Relaxed structures: P-3m1 HfS2(0001) on Pnma GeSe(100)

6 cells of HfS2(0001) on 4 of GeSe(100), with [11-20] along [010]; the film is strained by +4.3% and −3.1% in the plane and +0.1% along its normal. The learned potential PET-MAD placed the film on the substrate, for up to three pairs of terminations. DFT then relaxed up to 6 Å on each side of the interface, with the rest of the substrate held and the rest of the film rigid, and the same atoms of each slab alone.

The strained slab of P-3m1 HfS2(0001) alone (24 Hf and 48 S atoms), relaxed in r2SCAN+rVV10:
72
Lattice="3.7854 0 0 0 18.2844 0 0 0 33.6" pbc="T T F"
S 1.141 1.645 6.567
S 3.034 4.693 6.569
S 1.141 7.74 6.57
S 3.034 10.787 6.569
S 1.141 13.833 6.567
S 3.034 16.882 6.567
Hf 3.034 0.662 7.995
Hf 1.14 3.71 7.994
Hf 3.035 6.757 7.997
Hf 1.142 9.804 7.998
Hf 3.033 12.851 7.995
Hf 1.142 15.899 7.993
S 3.035 2.735 9.418
S 1.142 5.782 9.42
S 3.034 8.83 9.421
S 1.142 11.879 9.419
S 3.035 14.925 9.418
S 1.142 17.971 9.417
S 1.147 1.829 12.423
S 3.04 4.876 12.423
S 1.147 7.923 12.423
S 3.04 10.971 12.423
S 1.147 14.018 12.423
S 3.04 17.066 12.423
Hf 3.042 0.85 13.851
Hf 1.15 3.897 13.851
Hf 3.042 6.945 13.851
Hf 1.15 9.992 13.851
Hf 3.042 13.04 13.851
Hf 1.15 16.087 13.851
S 3.041 2.915 15.277
S 1.148 5.962 15.277
S 3.041 9.01 15.277
S 1.148 12.057 15.277
S 3.041 15.105 15.277
S 1.148 18.152 15.277
S 1.147 1.829 18.312
S 3.04 4.876 18.312
S 1.147 7.923 18.312
S 3.04 10.971 18.312
S 1.147 14.018 18.312
S 3.04 17.066 18.312
Hf 3.042 0.85 19.739
Hf 1.15 3.897 19.739
Hf 3.042 6.945 19.739
Hf 1.15 9.992 19.739
Hf 3.042 13.04 19.739
Hf 1.15 16.087 19.739
S 3.041 2.915 21.166
S 1.148 5.962 21.166
S 3.041 9.01 21.166
S 1.148 12.057 21.166
S 3.041 15.105 21.166
S 1.148 18.152 21.166
S 1.145 1.957 24.183
S 3.037 5.004 24.183
S 1.145 8.052 24.183
S 3.037 11.099 24.183
S 1.145 14.146 24.183
S 3.037 17.194 24.183
Hf 3.039 0.976 25.608
Hf 1.146 4.023 25.608
Hf 3.039 7.071 25.608
Hf 1.146 10.118 25.608
Hf 3.039 13.166 25.608
Hf 1.146 16.213 25.608
S 1.149 0.002 27.033
S 3.041 3.049 27.033
S 1.149 6.097 27.033
S 3.041 9.144 27.033
S 1.149 12.191 27.033
S 3.041 15.239 27.033
